Relaxed surfaces of HfGePt (F-43m)

Miller indices refer to the conventional cell with roughly a = 6.1 Å. A slab's termination, or an adsorbate's site, needn't be the most stable one. Unless it was free, the lattice is the bulk crystal's, which may come from another functional.

A (111) slab (4 Ge, 4 Hf and 4 Pt atoms), relaxed in r2SCAN with the first 6 atoms held:
12
Lattice="4.3396 0 0 -2.1698 3.7582 0 0 0 27.4014" pbc="T T F"
Ge 2.17 1.253 11.043
Pt 0 0 11.929
Hf 0 2.505 12.815
Ge 0 0 14.587
Pt 0 2.505 15.472
Hf 2.17 1.253 16.358
Ge 0 2.505 7.822
Pt 2.17 1.253 8.421
Hf 0 0 9.238
Ge 0 2.505 18.122
Pt 2.17 1.253 19.057
Hf 0 0 19.803

A (100) slab (10 Ge, 10 Hf and 10 Pt atoms), relaxed in r2SCAN:
30
Lattice="6.1371 0 0 0 6.1371 0 0 0 30.3428" pbc="T T F"
Pt 1.534 4.603 7.921
Ge 3.142 0.073 8.952
Ge 6.064 2.995 8.952
Hf 5.999 0.138 9.067
Hf 3.207 2.93 9.067
Pt 1.534 1.534 10.606
Pt 4.603 4.603 10.606
Hf 3.07 0.002 12.1
Ge 6.134 0.003 12.102
Ge 3.072 3.065 12.102
Hf 6.135 3.067 12.1
Pt 4.603 1.534 13.636
Pt 1.534 4.603 13.63
Hf 0.003 0 15.171
Ge 3.069 0 15.171
Ge 0 3.069 15.171
Hf 3.066 3.069 15.171
Pt 1.534 1.534 16.713
Pt 4.603 4.603 16.707
Ge 3.072 3.072 18.24
Hf 6.135 3.071 18.242
Hf 3.07 6.135 18.242
Ge 6.134 6.134 18.24
Pt 4.603 1.534 19.737
Pt 1.534 4.603 19.737
Hf 3.207 3.207 21.276
Hf 5.999 5.999 21.276
Ge 6.064 3.142 21.391
Ge 3.142 6.064 21.391
Pt 1.534 1.534 22.422

A (110) slab (7 Ge, 7 Hf and 7 Pt atoms), relaxed in r2SCAN:
21
Lattice="4.3396 0 0 0 6.1371 0 0 0 28.0188" pbc="T T F"
Ge 0 2.988 7.516
Hf 0 6.048 7.493
Pt 2.17 1.451 7.629
Hf 2.17 3.101 9.642
Pt 0 4.667 9.688
Ge 2.17 6.134 9.686
Hf 0 0.046 11.846
Pt 2.17 1.565 11.835
Ge 0 3.1 11.841
Ge 2.17 0.033 14.009
Hf 2.17 3.099 14.009
Pt 0 4.642 14.009
Hf 0 0.046 16.173
Pt 2.17 1.565 16.183
Ge 0 3.1 16.177
Pt 0 4.667 18.33
Ge 2.17 6.134 18.333
Hf 2.17 3.101 18.377
Pt 2.17 1.451 20.39
Ge 0 2.988 20.503
Hf 0 6.048 20.526

A (331) slab (10 Ge, 10 Hf and 10 Pt atoms), relaxed in r2SCAN with the first 12 atoms held:
30
Lattice="4.3396 0 0 2.1698 9.4579 0 0 0 28.3755" pbc="T T F"
Ge 4.34 3.982 11.724
Pt 2.17 2.489 12.076
Hf 4.34 0.996 12.428
Ge 2.17 7.467 13.132
Pt 4.34 5.973 13.484
Hf 2.17 4.48 13.836
Ge 2.17 1.493 14.54
Pt 0 0 14.892
Hf 4.34 7.965 15.244
Ge 4.34 4.978 15.948
Pt 2.17 3.485 16.3
Hf 4.34 1.991 16.652
Ge 4.342 2.636 7.841
Pt 2.174 1.319 8.053
Hf 2.174 9.224 8.236
Ge 2.174 6.387 8.932
Pt 4.346 4.953 9.256
Hf 2.172 3.486 9.554
Ge 2.171 0.432 10.387
Pt 2.171 8.45 10.702
Hf 4.342 6.938 10.995
Ge 2.171 8.498 17.381
Pt 4.341 7.018 17.678
Hf 2.17 5.517 18.023
Ge 2.169 2.411 18.751
Pt 4.339 0.947 19.184
Hf 4.338 8.861 19.543
Ge 4.337 5.963 20.195
Pt 2.165 4.433 20.349
Hf 4.335 3.037 20.741
